Relaxed crystal structures

CaNi4O6 (Cmcm), relaxed in r2SCAN:
{"group": "Cmcm", "cell": {"a": 2.982, "b": 9.634, "c": 14.895}, "sites": [["Ca", "4c", 0, 0.1562, 0.25], ["Ni", "8f", 0, 0.091, 0.6328], ["Ni", "8f", 0, 0.3633, 0.5412], ["O", "4a", 0, 0, 0], ["O", "4c", 0, 0.833, 0.25], ["O", "8f", 0, 0.2736, 0.0746], ["O", "8f", 0, 0.4551, 0.6504]]}

LuNiO3 (P21/c), relaxed in r2SCAN+U:
{"group": "P2_1/c", "cell": {"a": 5.107, "b": 5.483, "c": 8.932, "beta": 124.67}, "sites": [["Lu", "4e", 0.2272, 0.0776, 0.7494], ["Ni", "2a", 0, 0, 0], ["Ni", "2d", 0.5, 0, 0.5], ["O", "4e", 0.143, 0.187, 0.4458], ["O", "4e", 0.2604, 0.7028, 0.4422], ["O", "4e", 0.3696, 0.0373, 0.2567]]}

Ni5(PO4)4 (P-1), relaxed in r2SCAN:
{"group": "P-1", "cell": {"a": 4.928, "b": 7.839, "c": 7.961, "alpha": 110.68, "beta": 92.08, "gamma": 100.01}, "sites": [["Ni", "1a", 0, 0, 0], ["Ni", "2i", 0.0998, 0.2407, 0.7633], ["Ni", "2i", 0.3535, 0.5886, 0.3205], ["P", "2i", 0.1502, 0.2072, 0.4291], ["P", "2i", 0.3772, 0.702, 0.9709], ["O", "2i", 0.0845, 0.0258, 0.2666], ["O", "2i", 0.0912, 0.7559, 0.448], ["O", "2i", 0.2185, 0.6707, 0.1273], ["O", "2i", 0.254, 0.8315, 0.9044], ["O", "2i", 0.2635, 0.3697, 0.3788], ["O", "2i", 0.3073, 0.2201, 0.9626], ["O", "2i", 0.3529, 0.1845, 0.5763], ["O", "2i", 0.3469, 0.5072, 0.8216]]}

Ni5(PO4)4 (P-1), relaxed in r2SCAN:
{"group": "P-1", "cell": {"a": 9.879, "b": 5.725, "c": 4.691, "alpha": 88.72, "beta": 87.84, "gamma": 89.49}, "sites": [["Ni", "1a", 0, 0, 0], ["Ni", "2i", 0.2823, 0.2583, 0.9557], ["Ni", "2i", 0.7645, 0.2544, 0.5228], ["P", "2i", 0.0948, 0.2541, 0.4103], ["P", "2i", 0.5903, 0.2424, 0.0965], ["O", "2i", 0.1027, 0.2392, 0.7344], ["O", "2i", 0.6086, 0.2434, 0.7761], ["O", "2i", 0.4424, 0.2555, 0.1869], ["O", "2i", 0.9479, 0.2424, 0.3105], ["O", "2i", 0.1628, 0.0375, 0.2518], ["O", "2i", 0.1735, 0.4601, 0.2737], ["O", "2i", 0.6683, 0.0338, 0.2401], ["O", "2i", 0.6693, 0.4505, 0.2349]]}

NiPtO2 (R-3m), relaxed in r2SCAN:
{"group": "R-3m", "cell": {"a": 2.868, "c": 17.927}, "sites": [["Ni", "3a", 0, 0, 0], ["Pt", "3b", 0, 0, 0.5], ["O", "6c", 0, 0, 0.3901]]}

Ni2O(PO4) (I41/amd), relaxed in r2SCAN:
{"group": "I4_1/amd", "origin": 2, "cell": {"a": 5.288, "c": 11.772}, "sites": [["Ni", "8c", 0, 0, 0], ["P", "4b", 0, 0.25, 0.375], ["O", "4a", 0, 0.75, 0.125], ["O", "16h", 0, 0.0051, 0.3054]]}

Ni2O(PO4) (Pnma), relaxed in r2SCAN:
{"group": "Pnma", "cell": {"a": 7.04, "b": 6.245, "c": 7.412}, "sites": [["Ni", "4a", 0, 0, 0], ["Ni", "4c", 0.3575, 0.75, 0.2245], ["P", "4c", 0.3803, 0.25, 0.1388], ["O", "4c", 0.1014, 0.75, 0.1391], ["O", "4c", 0.1956, 0.25, 0.0229], ["O", "4c", 0.0547, 0.25, 0.4758], ["O", "8d", 0.8686, 0.445, 0.2328]]}
